Relaxed point defects in Bi3ScS6 (R-3)

Each is one defect in a periodic cell, named by the atoms that it adds and removes. Nearby atoms may have rearranged, and its site needn't be the most stable one. Unless it was free, the lattice is the bulk crystal's, which may come from another functional.

One interstitial H atom (Bi18HS36Sc6, charge +1), loosely relaxed in r2SCAN:
61
Lattice="5.9196 -10.2531 0 -5.9196 -10.2531 0 0 0 -13.0918" pbc="T T T"
S -1.332 -15.387 -12.258
S -0.79 -11.626 -12.263
S 2.21 -13.986 -12.235
S -4.594 -8.607 -11.62
S 3.878 -9.919 -11.537
S 0.753 -1.926 -11.533
Bi 0.887 -9.541 -11.346
Bi -2.779 -6.275 -11.347
Bi 1.875 -4.687 -11.336
Sc 0.03 -13.651 -10.898
Bi -0.857 -17.728 -10.656
Bi 4.051 -12.378 -10.472
Bi -3.1 -10.837 -10.478
S 2.058 -7.153 -10.314
S -0.718 -4.896 -10.284
S -1.298 -8.45 -10.228
S -2.159 -13.32 -9.567
S 0.787 -15.734 -9.507
S 1.382 -11.915 -9.537
Sc 0.034 -6.841 -8.75
H 3.865 -9.128 -8.496
S -1.002 -18.697 -8.066
S 4.552 -12.023 -7.861
S -3.755 -10.58 -7.9
S 1.338 -5.226 -7.209
S 0.771 -8.751 -7.126
S -2.001 -6.486 -7.14
Bi -2.77 -13.104 -6.982
Bi 1.859 -11.458 -6.957
Bi 1.106 -16.135 -6.891
Sc 0.033 -0.113 -6.472
Bi -1.944 -8.977 -6.125
Bi -0.817 -4.115 -6.104
Bi 2.788 -7.337 -6.035
S -1.277 -15.258 -5.911
S -0.738 -11.72 -5.907
S 2.075 -13.961 -5.84
S -4.585 -8.495 -5.268
S 3.755 -9.927 -5.182
S 0.868 -2.082 -5.133
Sc -0.058 -13.669 -4.312
S -1.393 -8.566 -3.547
S 2.157 -7.158 -3.498
S -0.795 -4.786 -3.518
S 0.72 -15.606 -2.792
S -2.072 -13.36 -2.759
S 1.289 -12.06 -2.836
Bi 3.116 -9.725 -2.6
Bi -4.045 -8.122 -2.643
Bi 0.89 -2.746 -2.535
Sc -0.044 -6.84 -2.169
Bi -0.909 -10.944 -1.755
Bi -1.89 -15.827 -1.743
Bi 2.783 -14.223 -1.747
S -0.755 -18.58 -1.569
S -3.881 -10.564 -1.577
S 4.599 -11.87 -1.508
S 0.767 -8.882 -0.828
S -2.233 -6.527 -0.843
S 1.352 -5.133 -0.805
Sc -5.919 -10.252 -0.007

One interstitial H atom (Bi18HS36Sc6, charge -1), loosely relaxed in r2SCAN:
61
Lattice="5.9196 -10.2531 0 -5.9196 -10.2531 0 0 0 -13.0918" pbc="T T T"
S -1.33 -15.393 -12.298
S -0.748 -11.632 -12.329
S 2.242 -13.972 -12.24
S 3.882 -9.964 -11.58
S -4.596 -8.641 -11.577
S 0.754 -1.935 -11.543
Bi 0.894 -9.54 -11.365
Bi -2.774 -6.261 -11.32
Bi 1.951 -4.715 -11.342
Sc 0.029 -13.655 -10.937
Bi -0.898 -17.818 -10.521
Bi 4.043 -12.4 -10.481
Bi -3.1 -10.805 -10.492
S -1.272 -8.446 -10.284
S 2.051 -7.169 -10.311
S -0.714 -4.893 -10.285
S 0.766 -15.732 -9.601
S -2.154 -13.342 -9.614
S 1.367 -11.921 -9.553
Sc -0.002 -6.804 -8.679
S -0.813 -18.486 -7.965
S 4.516 -11.862 -7.891
S -3.746 -10.614 -7.931
S -2.144 -6.618 -7.262
S 0.718 -8.78 -7.173
S 1.33 -5.279 -7.183
Bi 0.953 -16.444 -7.044
Bi -2.821 -13.272 -6.99
Bi 1.8 -11.459 -6.966
Sc -5.892 -10.209 -6.544
Bi -1.966 -8.985 -6.189
Bi 2.787 -7.281 -6.198
S 1.943 -14.064 -6.125
S -1.291 -15.32 -5.874
S -0.762 -11.789 -5.946
Bi -1.159 -3.622 -5.921
S 3.783 -9.861 -5.214
S -4.564 -8.483 -5.187
S 1.019 -1.972 -5.181
H 4.012 -12.537 -4.872
Sc 0.025 -13.689 -4.39
S -1.355 -8.525 -3.565
S 2.188 -7.13 -3.563
S -0.783 -4.748 -3.471
S 1.36 -12.051 -2.926
S 0.811 -15.597 -2.828
S -1.995 -13.357 -2.802
Bi 3.169 -9.653 -2.68
Bi -3.961 -8.097 -2.606
Bi 0.941 -2.709 -2.604
Sc 0.015 -6.822 -2.206
Bi -1.88 -15.817 -1.785
Bi 2.876 -14.222 -1.781
Bi -0.835 -10.932 -1.82
S -0.7 -18.567 -1.582
S 4.665 -11.841 -1.562
S -3.812 -10.556 -1.549
S 0.793 -8.869 -0.848
S -2.158 -6.49 -0.816
S 1.425 -5.124 -0.839
Sc -5.886 -10.25 -0.017

One interstitial H atom (Bi18HS36Sc6, atomic moments summing to 0.7 μB), loosely relaxed in r2SCAN:
61
Lattice="5.9196 -10.2531 0 -5.9196 -10.2531 0 0 0 -13.0918" pbc="T T T"
S -1.358 -15.358 -12.277
S 2.208 -13.989 -12.259
S -0.777 -11.635 -12.26
S 3.866 -9.928 -11.553
S -4.6 -8.623 -11.617
S 0.75 -1.923 -11.532
Bi 0.886 -9.556 -11.328
Bi -2.81 -6.256 -11.322
Bi 1.875 -4.692 -11.329
Sc 0.048 -13.68 -10.872
Bi -0.82 -17.668 -10.632
Bi 3.989 -12.37 -10.494
Bi -3.091 -10.843 -10.483
S 2.045 -7.152 -10.285
S -0.739 -4.893 -10.269
S -1.306 -8.447 -10.219
S -2.163 -13.335 -9.564
S 0.806 -15.752 -9.541
S 1.387 -11.934 -9.546
Sc 0.011 -6.83 -8.73
H 3.844 -9.147 -8.487
S -1.021 -18.676 -8.063
S 4.589 -12.004 -7.877
S -3.736 -10.575 -7.896
S 1.287 -5.184 -7.203
S 0.732 -8.721 -7.098
S -2.012 -6.484 -7.11
Bi -2.773 -13.126 -6.972
Bi 1.997 -11.426 -6.94
Bi 1.124 -16.387 -6.779
Sc -5.866 -10.316 -6.486
Bi -1.878 -9.018 -6.123
Bi -0.929 -4.075 -6.107
Bi 2.761 -7.261 -6.048
S -1.278 -15.284 -5.906
S 2.054 -13.951 -5.945
S -0.721 -11.724 -5.94
S 3.772 -9.878 -5.188
S -4.571 -8.513 -5.211
S 0.848 -2.045 -5.144
Sc -0.018 -13.678 -4.377
S -1.39 -8.585 -3.531
S 2.154 -7.15 -3.499
S -0.8 -4.786 -3.518
S 1.296 -12.064 -2.855
S 0.726 -15.609 -2.809
S -2.053 -13.356 -2.798
Bi 3.111 -9.717 -2.606
Bi -4.032 -8.118 -2.594
Bi 0.887 -2.74 -2.57
Sc -0.049 -6.842 -2.169
Bi -1.902 -15.808 -1.756
Bi 2.788 -14.234 -1.774
Bi -0.9 -10.963 -1.75
S -0.76 -18.579 -1.56
S -3.875 -10.575 -1.563
S 4.603 -11.868 -1.526
S 0.775 -8.884 -0.822
S -2.22 -6.518 -0.838
S 1.349 -5.13 -0.81
Sc 5.914 -10.259 -0.005

Pb in place of one Bi atom (Bi17PbS36Sc6, charge +1), relaxed in r2SCAN:
60
Lattice="5.9196 -10.2531 0 -5.9196 -10.2531 0 0 0 -13.0918" pbc="T T T"
S -1.418 -15.098 -12.338
S 2.178 -13.963 -12.32
S -0.843 -11.592 -12.258
S 0.813 -2.106 -11.679
Bi -2.949 -6.096 -11.364
Bi 1.947 -4.719 -11.404
Bi 0.663 -9.531 -11.317
S 4.636 -9.767 -11.205
S -5.217 -9.095 -11.165
Sc 0.071 -13.551 -10.861
Bi 4.213 -12.461 -10.453
Bi -3.133 -11.05 -10.424
Pb -1.089 -17.243 -10.327
S -1.471 -8.471 -10.27
S 1.921 -7.182 -10.319
S -0.907 -4.923 -10.312
S 1.496 -11.791 -9.651
S -2.142 -13.405 -9.483
S 0.974 -15.456 -9.422
Sc -0.068 -6.87 -8.724
S 4.621 -12.053 -7.91
S -3.748 -10.651 -7.86
S -0.823 -18.391 -7.805
S 1.279 -5.21 -7.293
S 0.73 -8.783 -7.208
S -2.052 -6.54 -7.12
Bi 1.893 -11.535 -7.007
Bi 0.902 -16.395 -6.91
Bi -2.834 -13.139 -6.892
Sc -0.013 -20.461 -6.555
Bi 2.832 -7.401 -6.164
Bi -1.869 -9.016 -6.132
Bi -0.894 -4.14 -6.14
S -0.714 -11.755 -5.975
S -1.308 -15.301 -5.864
S 2.077 -13.967 -5.913
S 3.697 -9.941 -5.23
S -4.532 -8.551 -5.197
S 0.74 -2.039 -5.17
Sc 0.021 -13.661 -4.389
S -1.321 -8.612 -3.552
S -0.752 -4.83 -3.553
S 2.217 -7.167 -3.522
S 0.754 -15.626 -2.864
S -2.072 -13.369 -2.876
S 1.324 -12.052 -2.866
Bi 3.124 -9.674 -2.646
Bi -4.002 -8.109 -2.65
Bi 0.889 -2.777 -2.643
Sc 0.011 -6.88 -2.197
Bi -1.926 -15.784 -1.815
Bi 2.823 -14.32 -1.831
Bi -0.84 -10.939 -1.807
S -0.692 -18.595 -1.553
S -3.794 -10.571 -1.607
S 4.585 -11.902 -1.539
S 1.387 -5.165 -0.851
S 0.787 -8.911 -0.834
S -2.175 -6.508 -0.837
Sc -5.833 -10.36 -0.234

Pb in place of one Bi atom (Bi17PbS36Sc6, charge +3), relaxed in r2SCAN:
60
Lattice="5.9196 -10.2531 0 -5.9196 -10.2531 0 0 0 -13.0918" pbc="T T T"
Sc 5.831 -10.331 -13.046
S -1.467 -15.264 -12.312
S 2.22 -14.008 -12.252
S -0.743 -11.685 -12.33
S 3.774 -10.017 -11.593
S 0.786 -2.007 -11.583
Bi 1.725 -4.668 -11.375
Bi 0.863 -9.531 -11.328
Bi -2.81 -6.24 -11.303
S -4.56 -8.781 -11.201
Sc 0.058 -13.697 -10.903
Pb -1.235 -17.604 -10.786
Bi -2.884 -11.141 -10.683
Bi 3.89 -12.348 -10.425
S 1.952 -7.174 -10.266
S -1.321 -8.523 -10.167
S -0.804 -4.913 -10.198
S 0.859 -15.67 -9.534
S -2.152 -13.451 -9.542
S 1.32 -11.887 -9.544
S -4.789 -8.675 -9.117
Sc -0.053 -6.892 -8.724
S -4.09 -10.428 -8.204
S 4.449 -11.782 -7.855
S 1.307 -5.281 -7.163
Bi 1.23 -16.098 -6.963
S 0.666 -8.748 -7.026
S -2.015 -6.455 -7.021
Bi -2.685 -13.368 -6.904
Bi 1.844 -11.414 -6.932
Sc -0.038 -0.165 -6.283
Bi -2.027 -8.994 -6.112
Bi -0.821 -4.028 -6.107
Bi 2.684 -7.396 -6.019
S -1.301 -15.28 -5.854
S -0.812 -11.706 -5.941
S 2.088 -13.903 -5.81
S -4.707 -8.437 -5.355
S 0.969 -2.076 -5.153
S 3.693 -9.975 -5.122
Sc -0.07 -13.577 -4.327
S -1.501 -8.56 -3.595
S 2.112 -7.175 -3.539
S -0.769 -4.703 -3.544
S 0.657 -15.546 -2.807
S -2.097 -13.3 -2.769
S 1.276 -11.992 -2.818
Bi -4.133 -8.083 -2.591
Bi 3.074 -9.683 -2.508
Bi 0.892 -2.765 -2.487
Sc -0.13 -6.844 -2.224
Bi -1.893 -15.773 -1.781
Bi 2.75 -14.211 -1.762
Bi -0.965 -10.875 -1.808
S 4.593 -11.855 -1.532
S -0.768 -18.513 -1.344
S -3.86 -10.414 -1.34
S -2.344 -6.569 -0.901
S 1.222 -5.1 -0.85
S 0.715 -8.828 -0.845

Pb in place of one Bi atom (Bi17PbS36Sc6, charge +2, atomic moments summing to 0.7 μB), loosely relaxed in r2SCAN:
60
Lattice="5.9196 -10.2531 0 -5.9196 -10.2531 0 0 0 -13.0918" pbc="T T T"
S -0.89 -11.641 -12.27
S -1.324 -15.479 -12.199
S 2.161 -13.931 -12.233
S -4.52 -8.645 -11.861
S 3.821 -9.982 -11.646
S 0.738 -1.963 -11.618
Bi 0.877 -9.496 -11.352
Bi -2.812 -6.19 -11.341
Bi 1.875 -4.712 -11.306
Sc -0.025 -13.647 -10.853
Bi -3.128 -10.767 -10.748
Pb -0.817 -17.839 -10.644
Bi 3.948 -12.345 -10.473
S -1.347 -8.431 -10.267
S 2.037 -7.198 -10.223
S -0.745 -4.888 -10.23
S 1.345 -11.879 -9.561
S 0.827 -15.645 -9.455
S -2.231 -13.26 -9.547
Sc -0.042 -6.877 -8.761
S 0.446 -18.937 -8.195
S -4.057 -10.142 -8.111
S 4.502 -11.863 -7.854
S 1.26 -5.275 -7.18
S -2.043 -6.516 -7.058
Bi 1.85 -11.462 -6.974
S 0.631 -8.751 -7.048
Bi 1.206 -16.227 -6.936
Bi -2.719 -13.401 -6.939
Sc 5.851 -10.35 -6.263
Bi 2.668 -7.351 -6.057
Bi -0.889 -4.045 -6.111
S -0.814 -11.752 -5.968
Bi -1.951 -8.994 -5.988
S -1.306 -15.303 -5.9
S 2.061 -13.926 -5.868
S 3.647 -9.95 -5.166
S 0.914 -2.122 -5.184
S -4.634 -8.506 -5.071
Sc -0.061 -13.639 -4.343
S -0.864 -4.772 -3.56
S -1.4 -8.564 -3.49
S 2.151 -7.111 -3.548
S 1.246 -12.027 -2.861
S 0.707 -15.604 -2.827
S -2.07 -13.365 -2.765
Bi 3.051 -9.732 -2.571
Bi 0.904 -2.765 -2.566
Bi -4.118 -8.11 -2.525
Sc -0.047 -6.779 -2.171
Bi 2.775 -14.207 -1.761
Bi -0.955 -10.949 -1.776
Bi -1.851 -15.826 -1.721
S -0.805 -18.584 -1.582
S 4.573 -11.878 -1.615
S -3.915 -10.632 -1.648
S 0.728 -8.856 -0.838
S -2.18 -6.403 -0.821
S 1.373 -5.119 -0.804
Sc 5.884 -10.305 -0.073

N in place of one S atom (Bi18NS35Sc6, charge -1), loosely relaxed in r2SCAN:
60
Lattice="5.9196 -10.2531 0 -5.9196 -10.2531 0 0 0 -13.0918" pbc="T T T"
Sc 5.889 -10.243 -13.041
S -1.39 -15.41 -12.264
S 2.152 -14.045 -12.288
S -0.718 -11.641 -12.304
S -4.626 -8.68 -11.471
S 0.722 -1.961 -11.521
S 3.885 -9.949 -11.437
Bi 0.935 -9.553 -11.332
Bi -2.829 -6.266 -11.316
Bi 1.955 -4.759 -11.314
Sc -0.017 -13.705 -10.917
Bi 4.001 -12.399 -10.49
Bi -3.124 -10.819 -10.506
S -1.291 -8.478 -10.274
S -0.776 -4.925 -10.279
S 2.051 -7.176 -10.181
Bi -0.742 -17.924 -9.994
S -2.192 -13.409 -9.557
S 1.322 -11.938 -9.573
S 0.857 -15.708 -9.534
Sc -0.06 -6.841 -8.719
S 4.545 -11.878 -7.95
N -0.323 -18.457 -7.91
S -3.719 -10.605 -7.937
S -2.111 -6.544 -7.165
S 1.243 -5.207 -7.189
S 0.676 -8.752 -7.121
Bi 0.797 -16.706 -6.988
Bi -2.827 -13.147 -6.96
Bi 1.901 -11.55 -6.97
Sc -0.048 -20.163 -6.837
Bi -1.922 -8.968 -6.128
Bi 2.741 -7.374 -6.127
Bi -0.91 -4.015 -6.118
S -1.325 -15.32 -5.91
S 2.066 -13.948 -5.941
S -0.763 -11.761 -5.934
S 3.751 -9.857 -5.291
S -4.579 -8.558 -5.157
S 0.716 -1.972 -5.234
Sc 0.021 -13.697 -4.433
S 2.153 -7.151 -3.604
S -0.762 -4.759 -3.559
S -1.395 -8.525 -3.54
S 1.312 -12.066 -2.867
S 0.744 -15.598 -2.805
S -2.036 -13.331 -2.818
Bi 3.158 -9.694 -2.663
Bi 0.896 -2.663 -2.684
Bi -4.01 -8.102 -2.565
Sc -0.004 -6.83 -2.193
Bi 2.792 -14.238 -1.775
Bi -0.861 -10.961 -1.77
Bi -1.92 -15.771 -1.731
S -0.764 -18.568 -1.531
S 4.615 -11.833 -1.535
S -3.866 -10.542 -1.498
S 0.853 -8.875 -0.858
S -2.184 -6.527 -0.843
S 1.363 -5.115 -0.839

N in place of one S atom (Bi18NS35Sc6, charge +1), loosely relaxed in r2SCAN:
60
Lattice="5.9196 -10.2531 0 -5.9196 -10.2531 0 0 0 -13.0918" pbc="T T T"
S -0.782 -11.679 -12.269
S -1.378 -15.495 -12.209
S 2.16 -14.028 -12.237
S 3.824 -9.937 -11.718
S 0.734 -1.963 -11.572
S -4.637 -8.71 -11.473
Bi 0.785 -9.62 -11.309
Bi -2.864 -6.248 -11.263
Bi 1.994 -4.773 -11.332
Sc -0.031 -13.755 -10.855
Bi 4.054 -12.344 -10.606
Bi -3.135 -10.847 -10.491
S -1.33 -8.477 -10.157
S 2.035 -7.213 -10.226
S -0.794 -4.892 -10.191
Bi -0.975 -18.316 -10.14
S -2.213 -13.444 -9.55
S 0.851 -15.8 -9.483
S 1.317 -11.987 -9.526
Sc 0.008 -6.821 -8.743
S 4.247 -10.836 -8.313
N 5.08 -9.384 -8.33
S -3.702 -10.664 -7.906
S -1.971 -6.485 -7.062
S 1.35 -5.274 -7.124
Bi 1.692 -11.262 -6.981
S 0.719 -8.692 -7.02
Bi 1.209 -16.041 -6.889
Bi -2.8 -13.176 -6.939
Sc -5.828 -10.127 -6.602
Bi -1.984 -8.976 -6.084
Bi -0.794 -4.123 -6.08
Bi 2.857 -7.389 -6.02
S -1.234 -15.265 -5.871
S 2.131 -13.831 -5.865
S -0.794 -11.705 -5.867
S -4.602 -8.364 -5.295
S 3.781 -9.948 -5.184
S 0.821 -1.998 -5.244
Sc 0 -13.642 -4.337
S -0.738 -4.785 -3.587
S -1.377 -8.569 -3.546
S 2.192 -7.18 -3.544
S 0.75 -15.574 -2.776
S -2.02 -13.34 -2.753
S 1.341 -12.054 -2.814
Bi 3.194 -9.748 -2.599
Bi -4.023 -8.051 -2.618
Bi 0.961 -2.678 -2.637
Sc -0.024 -6.866 -2.17
Bi -1.907 -15.794 -1.694
Bi 2.798 -14.248 -1.723
Bi -0.859 -10.937 -1.747
S -0.688 -18.556 -1.585
S -3.825 -10.538 -1.596
S 4.67 -11.875 -1.529
S 1.347 -5.093 -0.863
S 0.791 -8.865 -0.803
S -2.222 -6.55 -0.846
Sc -5.842 -10.236 -0.055

N in place of one S atom (Bi18NS35Sc6, charge +3), loosely relaxed in r2SCAN:
60
Lattice="5.9196 -10.2531 0 -5.9196 -10.2531 0 0 0 -13.0918" pbc="T T T"
Sc -5.644 -10.343 -12.951
S -1.322 -15.345 -12.276
S -0.827 -11.585 -12.31
S 2.198 -14.043 -12.233
S 3.777 -10.028 -12.091
S -4.623 -8.567 -11.563
S 0.82 -1.954 -11.412
Bi 0.813 -9.586 -11.309
Bi -2.793 -6.285 -11.315
Bi 2.018 -4.723 -11.274
Sc 0.031 -13.59 -10.919
Bi 4.076 -12.582 -10.554
Bi -0.793 -17.59 -10.452
Bi -3.046 -10.837 -10.376
S 2.099 -7.187 -10.299
S -0.73 -4.892 -10.347
S -1.292 -8.444 -10.211
S 1.442 -11.867 -9.653
S 0.793 -15.674 -9.552
S -2.111 -13.302 -9.53
Sc 0.065 -6.809 -8.723
S 4.591 -12.028 -7.957
S -0.782 -18.415 -7.908
S -3.738 -10.575 -7.858
S 0.779 -8.753 -7.205
S -2.027 -6.471 -7.235
S 1.355 -5.197 -7.231
Bi 1.981 -11.512 -6.996
Bi 0.916 -16.378 -6.913
Bi -2.752 -13.097 -6.926
Sc 5.87 -10.24 -6.575
Bi -1.886 -8.95 -6.267
Bi 2.853 -7.436 -6.158
Bi -0.843 -4.102 -6.168
S 2.089 -13.954 -5.879
S -0.701 -11.695 -5.895
S -1.276 -15.276 -5.824
S -4.531 -8.476 -5.272
S 3.688 -9.972 -5.241
S 0.844 -2.012 -5.221
Sc 0.043 -13.641 -4.423
S -1.288 -8.435 -3.647
S 2.236 -7.168 -3.517
S -0.728 -4.677 -3.526
S 0.733 -15.57 -2.774
S -2.133 -13.321 -2.829
Bi -3.723 -7.951 -2.811
S 1.219 -11.995 -2.717
Bi 0.98 -2.614 -2.688
Bi 2.748 -9.742 -2.602
Sc 0.075 -6.7 -2.222
Bi -2.019 -15.681 -1.742
Bi 2.796 -14.343 -1.706
Bi -0.966 -10.844 -1.748
S -3.988 -10.366 -1.747
S 4.529 -11.874 -1.244
S 0.736 -8.846 -0.885
S -2.109 -6.481 -0.828
S 1.401 -5.002 -0.808
N 4.23 -10.186 -0.695

N in place of one S atom (Bi18NS35Sc6, atomic moments summing to 0.7 μB), loosely relaxed in r2SCAN:
60
Lattice="5.9196 -10.2531 0 -5.9196 -10.2531 0 0 0 -13.0918" pbc="T T T"
Sc 5.893 -10.248 -13.045
S -1.379 -15.407 -12.253
S 2.166 -14.031 -12.277
S -0.727 -11.633 -12.295
S -4.62 -8.682 -11.478
S 0.725 -1.97 -11.526
S 3.886 -9.948 -11.44
Bi 0.93 -9.549 -11.334
Bi -2.819 -6.278 -11.333
Bi 1.964 -4.769 -11.322
Sc -0.015 -13.691 -10.914
Bi 4.003 -12.403 -10.501
Bi -3.117 -10.825 -10.511
S -1.294 -8.472 -10.263
S -0.769 -4.928 -10.281
S 2.054 -7.182 -10.176
Bi -0.728 -17.932 -10.006
S -2.206 -13.42 -9.56
S 1.322 -11.931 -9.572
S 0.855 -15.716 -9.539
Sc -0.056 -6.836 -8.714
S 4.562 -11.897 -7.952
N -0.273 -18.457 -7.923
S -3.695 -10.612 -7.925
S 1.238 -5.198 -7.178
S 0.671 -8.756 -7.114
S -2.097 -6.545 -7.12
Bi 0.824 -16.714 -7.001
Bi -2.824 -13.132 -6.971
Bi 1.913 -11.535 -6.966
Sc -0.04 -20.176 -6.845
Bi -1.889 -8.996 -6.106
Bi 2.737 -7.366 -6.118
Bi -0.916 -4.009 -6.099
S 2.079 -13.946 -5.952
S -1.284 -15.34 -5.948
S -0.746 -11.767 -5.948
S 3.749 -9.855 -5.304
S -4.583 -8.528 -5.171
S 0.703 -1.942 -5.228
Sc 0.026 -13.701 -4.428
S 2.169 -7.129 -3.594
S -0.76 -4.759 -3.553
S -1.381 -8.554 -3.522
S 1.316 -12.064 -2.874
S 0.742 -15.598 -2.806
S -2.035 -13.337 -2.84
Bi 3.164 -9.693 -2.671
Bi 0.906 -2.644 -2.674
Bi -4.026 -8.097 -2.561
Sc -0.001 -6.831 -2.19
Bi 2.796 -14.231 -1.774
Bi -0.859 -10.96 -1.774
Bi -1.914 -15.766 -1.725
S -0.76 -18.566 -1.532
S 4.609 -11.834 -1.533
S -3.865 -10.543 -1.502
S 0.859 -8.876 -0.858
S -2.193 -6.534 -0.849
S 1.354 -5.098 -0.843

N in place of one S atom (Bi18NS35Sc6, charge +2, atomic moments summing to 0.6 μB), loosely relaxed in r2SCAN:
60
Lattice="5.9196 -10.2531 0 -5.9196 -10.2531 0 0 0 -13.0918" pbc="T T T"
S -1.348 -15.546 -12.18
S 2.158 -13.997 -12.246
S -0.805 -11.684 -12.242
S 3.806 -9.939 -11.743
S 0.722 -1.973 -11.588
S -4.65 -8.692 -11.523
Bi 0.775 -9.591 -11.309
Bi -2.845 -6.263 -11.278
Bi 1.98 -4.791 -11.336
Sc -0.032 -13.754 -10.845
Bi 4 -12.393 -10.719
Bi -3.145 -10.883 -10.481
Bi -0.925 -18.259 -10.256
S -1.361 -8.464 -10.163
S 2.033 -7.221 -10.219
S -0.785 -4.891 -10.233
S 0.821 -15.816 -9.478
S -2.22 -13.415 -9.547
S 1.366 -11.989 -9.508
Sc -0.004 -6.815 -8.752
S 4.436 -10.884 -8.379
N 5.171 -9.444 -8.393
S -3.729 -10.647 -7.889
S -1.982 -6.461 -7.068
S 1.334 -5.239 -7.134
Bi -2.817 -13.179 -6.951
S 0.702 -8.681 -7.026
Bi 1.183 -16.045 -6.888
Bi 1.605 -11.302 -6.938
Sc -5.813 -10.159 -6.469
Bi -1.969 -8.951 -6.086
Bi -0.827 -4.132 -6.057
Bi 2.823 -7.344 -6.014
S -1.252 -15.245 -5.883
S 2.113 -13.83 -5.865
S -0.773 -11.698 -5.864
S -4.597 -8.356 -5.272
S 3.767 -9.94 -5.216
S 0.836 -2.008 -5.206
Sc -0.008 -13.663 -4.303
S -0.748 -4.797 -3.568
S -1.369 -8.584 -3.537
S 2.188 -7.161 -3.532
S 0.759 -15.593 -2.78
S 1.335 -12.061 -2.814
S -2.019 -13.352 -2.74
Bi 3.186 -9.748 -2.623
Bi -4.011 -8.062 -2.607
Bi 0.975 -2.692 -2.602
Sc -0.029 -6.877 -2.149
Bi -1.88 -15.818 -1.681
Bi 2.803 -14.241 -1.748
Bi -0.868 -10.96 -1.731
S -0.697 -18.573 -1.609
S -3.828 -10.551 -1.596
S 4.658 -11.887 -1.548
S 0.799 -8.884 -0.801
S -2.219 -6.544 -0.832
S 1.367 -5.113 -0.849
Sc -5.861 -10.257 -0.077

P in place of one S atom (Bi18PS35Sc6, charge +1), loosely relaxed in r2SCAN:
60
Lattice="5.9196 -10.2531 0 -5.9196 -10.2531 0 0 0 -13.0918" pbc="T T T"
S -1.339 -15.345 -12.273
S -0.821 -11.597 -12.265
S 2.215 -13.932 -12.248
S -4.485 -8.649 -11.818
S 3.915 -9.967 -11.576
S 0.794 -1.971 -11.629
Bi 0.909 -9.503 -11.331
Bi -2.768 -6.152 -11.329
Bi 1.984 -4.741 -11.324
Sc 0.007 -13.633 -10.895
Bi -0.652 -17.933 -10.576
Bi -3.096 -10.827 -10.644
Bi 3.99 -12.371 -10.465
S -1.288 -8.446 -10.265
S 2.107 -7.197 -10.181
S -0.714 -4.885 -10.229
S 0.8 -15.7 -9.567
S 1.398 -11.915 -9.568
S -2.191 -13.291 -9.538
Sc 0.002 -6.871 -8.775
P 0.231 -18.848 -8.161
S -4.148 -10.037 -8.145
S 4.531 -11.938 -7.843
S 1.249 -5.284 -7.154
S 0.631 -8.747 -7.057
S -2.077 -6.54 -7.121
Bi 1.139 -16.517 -7.03
Bi -2.731 -13.414 -6.913
Bi 1.912 -11.504 -6.945
Sc 5.835 -10.376 -6.268
Bi 2.673 -7.351 -6.081
Bi -0.972 -4.078 -6.103
S -0.795 -11.759 -5.988
Bi -1.92 -9.018 -6.033
S -1.296 -15.31 -5.886
S 2.094 -13.893 -5.872
S 3.644 -9.962 -5.155
S 0.902 -2.146 -5.178
S -4.637 -8.518 -5.086
Sc -0.001 -13.625 -4.379
S 2.149 -7.124 -3.568
S -1.395 -8.545 -3.518
S -0.858 -4.779 -3.541
S 0.724 -15.59 -2.836
S -2.042 -13.335 -2.786
S 1.259 -12.014 -2.833
Bi 3.068 -9.719 -2.563
Bi 0.932 -2.757 -2.573
Bi -4.109 -8.085 -2.547
Sc -0.031 -6.8 -2.181
Bi 2.803 -14.219 -1.788
Bi -0.922 -10.923 -1.769
Bi -1.87 -15.781 -1.733
S -3.901 -10.609 -1.661
S -0.785 -18.573 -1.561
S 4.595 -11.871 -1.604
S 0.763 -8.842 -0.825
S -2.162 -6.415 -0.824
S 1.385 -5.137 -0.816
Sc -0.003 -0.056 -0.079

P in place of one S atom (Bi18PS35Sc6, charge +3), loosely relaxed in r2SCAN:
60
Lattice="5.9196 -10.2531 0 -5.9196 -10.2531 0 0 0 -13.0918" pbc="T T T"
S -1.381 -15.303 -12.286
S 2.211 -13.912 -12.162
S -0.899 -11.605 -12.204
S 3.805 -10.026 -11.825
S -4.506 -8.672 -11.809
S 0.75 -1.959 -11.572
Bi 0.816 -9.59 -11.335
Bi -2.742 -6.183 -11.267
Bi 1.95 -4.724 -11.312
Bi -0.87 -17.917 -10.8
Sc -0.058 -13.656 -10.835
Bi 4.033 -12.312 -10.576
Bi -3.228 -10.712 -10.531
S -1.307 -8.453 -10.18
S 2.127 -7.202 -10.218
S -0.708 -4.886 -10.102
S 0.683 -15.845 -9.582
S -2.27 -13.366 -9.479
S 1.349 -11.942 -9.514
Sc 0.07 -6.893 -8.756
P -0.438 -19.28 -8.372
S 4.485 -10.863 -8.214
S -4.34 -9.574 -8.225
S -1.968 -6.568 -7.051
Bi 1.169 -16.269 -6.999
Bi 1.6 -11.387 -6.959
S 0.665 -8.792 -6.981
S 1.353 -5.414 -7.037
Bi -2.693 -13.594 -6.883
Bi -0.877 -4.243 -6.104
S 2.077 -14.023 -6.031
Sc -5.901 -10.226 -6.035
Bi 2.817 -7.531 -5.973
S -0.78 -11.816 -5.942
Bi -1.954 -8.987 -5.931
S -1.186 -15.462 -5.803
S 0.975 -2.105 -5.336
S 3.681 -10.085 -5.023
S -4.608 -8.343 -5.038
Sc 0.086 -13.71 -4.334
S -0.827 -4.822 -3.609
S -1.361 -8.583 -3.48
S 2.193 -7.22 -3.501
S -2.005 -13.371 -2.874
S 1.321 -12.072 -2.822
S 0.783 -15.589 -2.722
Bi 0.998 -2.746 -2.678
Bi 3.105 -9.773 -2.447
Bi -4.081 -8.031 -2.444
Sc -0.002 -6.815 -2.145
Bi -1.897 -15.783 -1.759
Bi 2.829 -14.19 -1.675
Bi -0.92 -10.986 -1.742
S -3.856 -10.641 -1.696
S 4.693 -11.94 -1.63
S -0.732 -18.57 -1.52
S 1.378 -5.056 -0.87
S 0.716 -8.875 -0.803
S -2.116 -6.424 -0.761
Sc 0.059 -0.104 -0.127
